Relaxed structures: Pm-3m HfRu(110) on R-3c InF3(01-12)

6 cells of HfRu(110) on 3 of InF3(01-12), with [1-11] along [01-1-1]; the film is strained by +3.0% and −3.3% in the plane and +0.1% along its normal. The learned potential PET-MAD placed the film on the substrate, for up to three pairs of terminations. DFT then relaxed up to 6 Å on each side of the interface, with the rest of the substrate held and the rest of the film rigid, and the same atoms of each slab alone.

The interface (90 F, 36 Hf, 30 In and 36 Ru atoms), relaxed in r2SCAN+rVV10:
192
Lattice="0 5.7461 0 -15.2481 0 0 0 0 44.8" pbc="T T F"
F -13.598 5.462 6.708
F -8.516 5.462 6.708
F -3.433 5.462 6.708
F -11.699 3.515 7.879
F -6.616 3.515 7.879
F -1.533 3.515 7.879
F -10.982 0.676 7.968
F -5.899 0.676 7.968
F -0.817 0.676 7.968
In -12.705 5.303 8.432
In -7.622 5.303 8.432
In -2.54 5.303 8.432
In -10.197 2.406 8.68
In -5.114 2.406 8.68
In -0.031 2.406 8.68
F -13.542 1.412 9.087
F -8.46 1.412 9.087
F -3.377 1.412 9.087
F -14.325 4.131 9.158
F -9.242 4.131 9.158
F -4.16 4.131 9.158
F -11.999 5.039 10.399
F -6.916 5.039 10.399
F -1.833 5.039 10.399
F -11.055 2.148 10.523
F -5.972 2.148 10.523
F -0.889 2.148 10.523
F -14.376 0.093 11.757
F -9.293 0.093 11.757
F -4.21 0.093 11.757
F -13.595 2.966 11.762
F -8.513 2.966 11.762
F -3.43 2.966 11.762
In -10.165 1.875 12.363
In -5.083 1.875 12.363
In 0 1.875 12.363
In -12.707 4.748 12.363
In -7.624 4.748 12.363
In -2.541 4.748 12.363
F -11.839 0.795 12.962
F -6.756 0.795 12.962
F -1.673 0.795 12.962
F -11.033 3.668 12.962
F -5.951 3.668 12.962
F -0.868 3.668 12.962
F -14.443 1.563 14.255
F -9.36 1.563 14.255
F -4.277 1.563 14.255
F -13.512 4.436 14.255
F -8.43 4.436 14.255
F -3.347 4.436 14.255
F -11.839 2.33 15.547
F -6.756 2.33 15.547
F -1.673 2.33 15.547
F -11.033 5.204 15.547
F -5.951 5.204 15.547
F -0.868 5.204 15.547
In -10.165 1.25 16.147
In -5.083 1.25 16.147
In 0 1.25 16.147
In -12.707 4.123 16.147
In -7.624 4.123 16.147
In -2.541 4.123 16.147
F -13.575 0.17 16.747
F -8.492 0.17 16.747
F -3.409 0.17 16.747
F -14.38 3.043 16.747
F -9.297 3.043 16.747
F -4.215 3.043 16.747
F -10.971 0.938 18.039
F -5.888 0.938 18.039
F -0.805 0.938 18.039
F -11.901 3.811 18.039
F -6.819 3.811 18.039
F -1.736 3.811 18.039
F -13.575 1.705 19.332
F -8.492 1.705 19.332
F -3.409 1.705 19.332
F -14.38 4.579 19.332
F -9.297 4.579 19.332
F -4.215 4.579 19.332
In -5.016 0.594 19.872
In -12.707 3.504 19.877
In -7.666 3.545 19.888
In -2.494 3.491 19.898
In -15.207 0.588 20.033
In -10.16 0.646 19.986
F -1.749 5.329 20.419
F -6.87 5.44 20.416
F -6.039 2.345 20.482
F -0.877 2.37 20.521
F -11.009 2.476 20.49
F -11.852 5.325 20.471
F -3.447 3.089 21.698
F -8.156 2.993 21.802
F -13.457 3.308 21.797
F -9.11 0.616 21.862
F -14.532 0.124 21.971
F -4.962 0.493 21.957
In -6.991 1.322 22.358
F -10.684 4.509 22.824
F -1.641 0.571 22.877
F -0.942 3.531 22.874
F -11.437 1.534 23.018
F -5.669 2.815 23.071
F -7.19 5.131 23.066
In -2.559 2.292 23.367
In -12.27 3.343 23.453
In -0.148 5.213 24
In -9.985 0.399 24.137
F -7.855 1.548 24.26
F -13.968 2.499 24.428
In -5.678 4.448 24.389
F -3.701 0.991 24.523
F -2.893 4.023 24.519
F -12.597 5.207 24.494
F -10.924 3.269 25.081
F -1.327 2.23 25.224
F -8.163 3.685 25.347
F -5.674 1.947 25.419
Hf -12.45 0.048 26.532
Hf -7.473 1.87 26.501
Hf -14.788 2.14 26.451
Hf -4.67 0.346 26.584
Hf -2.226 4.03 26.562
Hf -9.801 3.945 26.729
Ru -14.982 5.014 26.741
Ru -9.903 0.878 26.828
Ru -2.229 1.03 26.935
Ru -12.34 2.799 26.922
Ru -4.725 3.247 26.904
Ru -7.212 5.021 26.877
Hf -0.911 0.172 28.942
Ru -0.903 3.055 28.948
Hf -13.642 3.957 28.918
Hf -6.021 3.985 28.943
Hf -8.553 0.115 28.998
Ru -13.643 1.079 28.972
Ru -6.016 1.124 28.961
Hf -11.11 1.999 28.997
Hf -3.452 2.108 28.962
Ru -8.579 2.959 28.966
Ru -11.109 4.888 28.999
Ru -3.461 4.979 28.99
Hf -12.377 0.123 31.24
Hf -4.733 0.151 31.222
Hf -14.905 2.063 31.224
Hf -7.275 2.057 31.238
Hf -9.831 3.955 31.25
Hf -2.192 3.993 31.224
Ru -9.823 1.083 31.288
Ru -2.193 1.117 31.267
Ru -12.37 3.004 31.271
Ru -4.741 3.029 31.266
Ru -14.903 4.931 31.265
Ru -7.284 4.926 31.271
Hf -8.551 0.142 33.515
Hf -0.927 0.142 33.515
Ru -13.634 1.1 33.515
Ru -6.01 1.1 33.515
Hf -11.093 2.057 33.515
Hf -3.469 2.057 33.515
Ru -8.551 3.015 33.515
Ru -0.927 3.015 33.515
Hf -13.634 3.973 33.515
Hf -6.01 3.973 33.515
Ru -11.093 4.93 33.515
Ru -3.469 4.93 33.515
Hf -12.361 0.142 35.845
Hf -4.737 0.142 35.845
Ru -9.821 1.1 35.805
Ru -2.196 1.1 35.805
Hf -14.902 2.057 35.845
Hf -7.278 2.057 35.845
Ru -12.362 3.016 35.805
Ru -4.738 3.016 35.805
Hf -9.819 3.973 35.845
Hf -2.195 3.973 35.845
Ru -14.903 4.931 35.805
Ru -7.279 4.931 35.805
Ru -13.633 1.097 37.916
Ru -6.009 1.097 37.916
Ru -8.55 3.012 37.916
Ru -0.926 3.012 37.916
Ru -11.092 4.927 37.916
Ru -3.468 4.927 37.916
Hf -8.547 0.143 38.133
Hf -0.923 0.143 38.133
Hf -11.088 2.059 38.133
Hf -3.464 2.059 38.133
Hf -13.63 3.974 38.133
Hf -6.006 3.974 38.133

The strained slab of Pm-3m HfRu(110) alone (36 Hf and 36 Ru atoms), relaxed in r2SCAN+rVV10:
72
Lattice="0 5.7461 0 -15.2481 0 0 0 0 25.6" pbc="T T F"
Hf -12.334 0.151 7.096
Hf -4.71 0.151 7.096
Hf -14.876 2.066 7.096
Hf -7.252 2.066 7.096
Hf -9.793 3.982 7.096
Hf -2.169 3.982 7.096
Ru -9.793 1.108 7.274
Ru -2.169 1.108 7.274
Ru -12.334 3.024 7.274
Ru -4.711 3.023 7.274
Ru -14.876 4.939 7.274
Ru -7.252 4.939 7.274
Hf -8.522 0.151 9.368
Hf -0.898 0.151 9.368
Ru -13.605 1.109 9.399
Ru -5.981 1.108 9.399
Hf -11.064 2.066 9.368
Hf -3.439 2.066 9.368
Ru -8.522 3.024 9.399
Ru -0.898 3.024 9.399
Hf -13.605 3.982 9.368
Hf -5.981 3.982 9.368
Ru -11.064 4.939 9.399
Ru -3.44 4.939 9.399
Hf -12.334 0.151 11.666
Hf -4.71 0.151 11.666
Ru -9.793 1.108 11.683
Ru -2.169 1.108 11.683
Hf -14.876 2.066 11.666
Hf -7.252 2.066 11.666
Ru -12.334 3.024 11.683
Ru -4.71 3.024 11.683
Hf -9.793 3.981 11.666
Hf -2.169 3.981 11.666
Ru -14.876 4.939 11.683
Ru -7.252 4.939 11.683
Hf -8.522 0.15 13.937
Hf -0.898 0.15 13.937
Ru -13.605 1.108 13.937
Ru -5.981 1.108 13.937
Hf -11.064 2.066 13.937
Hf -3.44 2.066 13.937
Ru -8.522 3.024 13.937
Ru -0.898 3.024 13.937
Hf -13.605 3.981 13.937
Hf -5.981 3.981 13.937
Ru -11.064 4.939 13.937
Ru -3.44 4.939 13.937
Ru -9.792 1.109 16.227
Ru -2.168 1.109 16.227
Ru -12.333 3.024 16.227
Ru -4.709 3.024 16.227
Ru -14.874 4.94 16.227
Ru -7.25 4.94 16.227
Hf -12.332 0.151 16.267
Hf -4.708 0.151 16.267
Hf -14.873 2.066 16.267
Hf -7.249 2.066 16.267
Hf -9.79 3.981 16.267
Hf -2.166 3.981 16.267
Ru -13.604 1.105 18.338
Ru -5.98 1.105 18.338
Ru -8.521 3.021 18.338
Ru -0.897 3.021 18.338
Ru -11.063 4.936 18.338
Ru -3.439 4.936 18.338
Hf -8.518 0.152 18.555
Hf -0.894 0.152 18.555
Hf -11.059 2.067 18.555
Hf -3.435 2.067 18.555
Hf -13.601 3.983 18.555
Hf -5.977 3.983 18.555
